Relaxed structures: GaAs0.8125Sb0.1875/AlP0.5625Sb0.4375 on GaAs(001)

Each layer is strained to the substrate's lattice, and an alloy is one quasirandom cell.

A superlattice of the two layers (Al24As20Ga24P15Sb13), relaxed in r2SCAN:
96
Lattice="7.9917 0 0 0 7.9917 0 0 0 35.0114" pbc="T T T"
Ga 7.989 0.035 0.622
Ga 4.005 0.121 0.735
Ga 0.034 3.958 0.673
Ga 3.973 3.888 0.789
As 1.968 0.045 2.112
As 6.03 0.046 2.119
As 6.031 3.953 2.128
As 1.968 3.952 2.177
Ga 1.923 6.008 3.501
Ga 6.072 5.995 3.487
Ga 1.98 1.985 3.635
Ga 6.022 1.999 3.622
Sb 4.001 5.999 5.042
As 7.99 5.999 4.997
As 0.002 1.994 5.062
As 4.003 1.993 5.064
Ga 0.002 4.006 6.454
Ga 0 7.982 6.459
Ga 4 0.081 6.59
Ga 3.998 3.915 6.584
As 6.045 0.01 7.948
As 6.045 3.985 7.949
As 1.95 0.011 7.951
As 1.951 3.985 7.951
Ga 1.897 1.997 9.391
Ga 6.098 1.993 9.384
Ga 1.916 5.995 9.376
Ga 6.082 5.997 9.37
Sb 4.001 1.991 10.921
As 7.989 1.989 10.903
Sb 4.002 6.002 10.919
As 7.991 5.998 10.902
Ga 7.978 3.979 12.332
Ga 0.004 0.012 12.361
Ga 4.01 4.001 12.534
Ga 3.994 7.987 12.564
As 1.942 3.983 13.821
As 1.943 0.01 13.897
As 6.052 0.011 13.891
As 6.051 3.985 13.883
Ga 1.982 2.04 15.312
Ga 1.886 5.951 15.257
Ga 6.112 5.994 15.296
Ga 6.01 1.999 15.351
As 0.019 2.032 16.77
As 3.976 2.039 16.775
As 0.022 5.958 16.827
Sb 3.982 5.963 16.775
Al 0.119 0.031 18.152
Al 3.842 0.103 18.252
Al 7.988 3.955 18.29
Al 4.01 3.905 18.388
P 1.945 0.045 19.659
Sb 6.012 0.027 19.705
P 6.035 3.936 19.726
P 1.967 3.955 19.655
Al 1.901 5.989 20.929
Al 1.962 2.01 21.062
Al 6.142 5.843 21.14
Al 6.008 2.114 21.271
P 0.068 2.019 22.516
P 3.908 2.026 22.489
P 0.102 5.97 22.485
Sb 3.946 5.981 22.559
Al 0.132 0 23.831
Al 0.15 3.995 23.858
Al 3.84 0.189 23.994
Al 3.819 3.822 24.024
P 1.933 0.054 25.408
Sb 6.034 0.068 25.422
P 1.927 3.942 25.417
Sb 6.031 3.939 25.431
Al 1.976 5.977 26.676
Al 1.858 2.019 26.846
Al 5.97 6.005 26.994
Al 6.19 1.998 27.17
P 0.13 2.038 28.502
Sb 3.931 2.019 28.488
Sb 0.083 5.974 28.491
Sb 3.873 5.955 28.497
Al 0.18 0.165 29.932
Al 0.05 3.847 30.058
Al 3.785 7.988 30.105
Al 3.968 3.98 30.221
Sb 6.034 0.03 31.436
P 1.92 0.052 31.542
P 1.951 3.949 31.521
P 6.054 3.925 31.453
Al 1.829 5.985 32.791
Al 1.993 2.015 32.947
Al 6.189 5.835 32.855
Al 5.985 2.115 33.014
P 0.011 2.024 34.294
P 3.976 2.032 34.329
P 0.029 5.961 34.337
Sb 3.993 5.974 34.265
